Relaxed crystal structures

Ca2Zr7O16 (P-1), relaxed in r2SCAN:
{"group": "P-1", "cell": {"a": 6.032, "b": 8.204, "c": 6.616, "alpha": 100.11, "beta": 98.34, "gamma": 77.48}, "sites": [["Zr", "1a", 0, 0, 0], ["Ca", "2i", 0.4829, 0.2256, 0.1179], ["Zr", "2i", 0.8568, 0.494, 0.1947], ["Zr", "2i", 0.2447, 0.0936, 0.6016], ["Zr", "2i", 0.3333, 0.6647, 0.3723], ["O", "2i", 0.614, 0.4418, 0.3604], ["O", "2i", -0.0158, 0.6754, 0.4306], ["O", "2i", 0.5008, 0.8553, 0.5666], ["O", "2i", 0.8858, 0.0565, 0.6732], ["O", "2i", 0.4198, 0.2972, 0.7991], ["O", "2i", 0.8021, 0.5166, 0.8738], ["O", "2i", 0.124, 0.7521, 0.9102], ["O", "2i", 0.7146, 0.9575, 0.1018]]}

Ca2Zr7O16 (P-1), relaxed in r2SCAN:
{"group": "P-1", "cell": {"a": 6.293, "b": 8.133, "c": 6.294, "alpha": 97.05, "beta": 99.71, "gamma": 74.65}, "sites": [["Zr", "1a", 0, 0, 0], ["Zr", "2i", 0.4911, 0.2326, 0.1093], ["Zr", "2i", 0.8665, 0.4802, 0.2241], ["Zr", "2i", 0.2421, 0.0981, 0.5879], ["Ca", "2i", 0.3152, 0.6655, 0.3401], ["O", "2i", 0.5974, 0.4178, 0.3153], ["O", "2i", -0.0229, 0.6631, 0.4766], ["O", "2i", 0.5258, 0.8736, 0.6112], ["O", "2i", 0.9076, 0.0369, 0.6706], ["O", "2i", 0.3883, 0.2871, 0.789], ["O", "2i", 0.8154, 0.5751, 0.8852], ["O", "2i", 0.1844, 0.7466, 0.968], ["O", "2i", 0.7087, 0.9627, 0.0775]]}

Ca2Zr7O16 (C2/m), relaxed in r2SCAN:
{"group": "I2/m", "cell": {"a": 11.701, "b": 10.504, "c": 5.193, "beta": 92.6}, "sites": [["Zr", "2a", 0, 0, 0], ["Zr", "4i", 0.3584, 0, 0.9689], ["Zr", "8j", 0.1851, 0.1753, 0.4975], ["Ca", "4g", 0, 0.3264, 0], ["O", "4i", 0.1677, 0, 0.7281], ["O", "4i", 0.4955, 0, 0.2331], ["O", "8j", 0.0526, 0.1413, 0.2475], ["O", "8j", 0.3011, 0.141, 0.227], ["O", "8j", 0.3417, 0.1783, 0.7519]]}

Ca2Zr7O16 (Cm), relaxed in r2SCAN:
{"group": "Im", "cell": {"a": 12.158, "b": 10.386, "c": 5.258, "beta": 97.46}, "sites": [["Zr", "2a", 0.021, 0, 0.967], ["Zr", "2a", 0.3443, 0, 1.0093], ["Zr", "2a", 0.6183, 0, 0.0958], ["Zr", "4b", 0.1712, 0.1803, 0.519], ["Zr", "4b", 0.7827, 0.1766, 0.5584], ["Ca", "4b", -0.0257, 0.3227, 0.0447], ["O", "2a", 0.1552, 0, 0.7557], ["O", "2a", 0.7741, 0, 0.3701], ["O", "2a", 0.4789, 0, 0.2832], ["O", "2a", 0.4803, 0, 0.8154], ["O", "4b", 0.0439, 0.1332, 0.2594], ["O", "4b", 0.9247, 0.1378, 0.7819], ["O", "4b", 0.2841, 0.1393, 0.2687], ["O", "4b", 0.6778, 0.14, 0.8317], ["O", "4b", 0.3221, 0.1828, 0.8004], ["O", "4b", 0.628, 0.1905, 0.2866]]}

Sr2Zr7O16 (P-1), relaxed in r2SCAN:
{"group": "P-1", "cell": {"a": 6.375, "b": 8.203, "c": 6.377, "alpha": 97.18, "beta": 100.19, "gamma": 74.73}, "sites": [["Zr", "1a", 0, 0, 0], ["Zr", "2i", 0.4909, 0.2286, 0.1064], ["Zr", "2i", 0.8695, 0.4774, 0.2205], ["Zr", "2i", 0.2455, 0.0998, 0.586], ["Sr", "2i", 0.3112, 0.6698, 0.3426], ["O", "2i", 0.6001, 0.4151, 0.3002], ["O", "2i", -0.0326, 0.6623, 0.4824], ["O", "2i", 0.5242, 0.8745, 0.6109], ["O", "2i", 0.911, 0.0254, 0.6713], ["O", "2i", 0.3801, 0.2871, 0.794], ["O", "2i", 0.8187, 0.5805, 0.8869], ["O", "2i", 0.1804, 0.75, 0.9675], ["O", "2i", 0.7085, 0.9655, 0.08]]}

Sr2Zr7O16 (P-1), relaxed in r2SCAN:
{"group": "P-1", "cell": {"a": 6.307, "b": 8.255, "c": 6.463, "alpha": 98.68, "beta": 100.35, "gamma": 74.65}, "sites": [["Zr", "1a", 0, 0, 0], ["Zr", "2i", 0.3982, 0.2242, 0.1141], ["Zr", "2i", 0.8828, 0.4777, 0.2309], ["Zr", "2i", 0.656, 0.3397, 0.6372], ["Sr", "2i", 0.2234, 0.094, 0.5676], ["O", "2i", 0.0697, 0.2277, 0.1595], ["O", "2i", 0.596, 0.4204, 0.3159], ["O", "2i", 0.0363, 0.6286, 0.4469], ["O", "2i", 0.508, 0.8222, 0.5796], ["O", "2i", 0.8683, 0.1199, 0.7268], ["O", "2i", 0.4043, 0.3001, 0.8201], ["O", "2i", 0.8051, 0.5, 0.8948], ["O", "2i", 0.6877, 0.0227, 0.0737]]}

Sr2Zr7O16 (P-31m), relaxed in r2SCAN:
{"group": "P-31m", "cell": {"a": 6.41, "c": 9.025}, "sites": [["Zr", "1a", 0, 0, 0], ["Sr", "2c", "1/3", "2/3", 0], ["Zr", "6k", 0.3658, 0, 0.6573], ["O", "6k", 0.274, 0, 0.8727], ["O", "6k", 0.3131, 0, 0.4112], ["O", "4h", "1/3", "2/3", 0.2799]]}

Ca2Zr7O16 (P1), relaxed in r2SCAN:
{"group": "P1", "cell": {"a": 6.235, "b": 8.157, "c": 6.318, "alpha": 97.78, "beta": 99.38, "gamma": 76.53}, "sites": [["Zr", "1a", 0.989, 0.984, 0.982], ["Zr", "1a", 0.4784, 0.218, 0.1068], ["Zr", "1a", 0.9382, 0.4722, 0.2223], ["Zr", "1a", 0.3275, 0.7144, 0.3298], ["Zr", "1a", 0.2241, 0.1251, 0.5972], ["Zr", "1a", 0.6903, 0.3301, 0.6928], ["Zr", "1a", 0.5975, 0.7463, 0.8786], ["Ca", "1a", 0.7678, 0.9044, 0.4394], ["Ca", "1a", 0.143, 0.5607, 0.7526], ["O", "1a", 0.0494, 0.6713, 0.4144], ["O", "1a", 0.4388, 0.8866, 0.6013], ["O", "1a", 0.9114, 0.0976, 0.6775], ["O", "1a", 0.4064, 0.3019, 0.7866], ["O", "1a", 0.8388, 0.5129, 0.8918], ["O", "1a", 0.2756, 0.7704, -0.0073], ["O", "1a", 0.6756, 0.9648, 0.0802], ["O", "1a", 0.8679, 0.8006, 0.7788], ["O", "1a", 0.2422, 0.1039, 0.939], ["O", "1a", 0.7858, 0.2569, 0.0531], ["O", "1a", 0.2601, 0.4569, 0.1588], ["O", "1a", 0.6465, 0.6554, 0.2228], ["O", "1a", 0.1135, 0.9742, 0.3113], ["O", "1a", 0.4967, 0.1856, 0.4222], ["O", "1a", 0.9764, 0.3476, 0.4952], ["O", "1a", 0.4906, 0.5665, 0.6072]]}

Pb2Hf7O16 (R-3), relaxed in r2SCAN:
{"group": "R-3", "cell": {"a": 6.387, "c": 26.875}, "sites": [["Pb", "6c", 0, 0, 0.3333], ["Hf", "3a", 0, 0, 0], ["Hf", "18f", 0.0021, 0.3702, 0.8842], ["O", "6c", 0, 0, 0.2346], ["O", "6c", 0, 0, 0.4307], ["O", "18f", 0.008, 0.275, 0.9562], ["O", "18f", 0.0132, 0.2864, 0.137]]}

Ca2Zr7O16 (P-1), relaxed in r2SCAN:
{"group": "P-1", "cell": {"a": 6.232, "b": 8.127, "c": 6.407, "alpha": 98.78, "beta": 99.83, "gamma": 75.03}, "sites": [["Zr", "1a", 0, 0, 0], ["Zr", "2i", 0.3984, 0.2253, 0.1177], ["Zr", "2i", 0.8822, 0.4808, 0.2329], ["Zr", "2i", 0.6602, 0.3299, 0.6323], ["Ca", "2i", 0.231, 0.0909, 0.5793], ["O", "2i", 0.0655, 0.2323, 0.1466], ["O", "2i", 0.5952, 0.4168, 0.3179], ["O", "2i", 0.0236, 0.6406, 0.4546], ["O", "2i", 0.5154, 0.8332, 0.5773], ["O", "2i", 0.8751, 0.1047, 0.7095], ["O", "2i", 0.4043, 0.2968, 0.8179], ["O", "2i", 0.8046, 0.4934, 0.8903], ["O", "2i", 0.6876, 0.023, 0.0787]]}

Cd2Hf7O16 (R-3), relaxed in r2SCAN:
{"group": "R-3", "cell": {"a": 6.324, "c": 26.407}, "sites": [["Cd", "6c", 0, 0, 0.331], ["Hf", "3a", 0, 0, 0], ["Hf", "18f", -0.0005, 0.3736, 0.8861], ["O", "6c", 0, 0, 0.2314], ["O", "6c", 0, 0, 0.4201], ["O", "18f", 0.0396, 0.3007, 0.959], ["O", "18f", 0.0204, 0.2936, 0.1365]]}
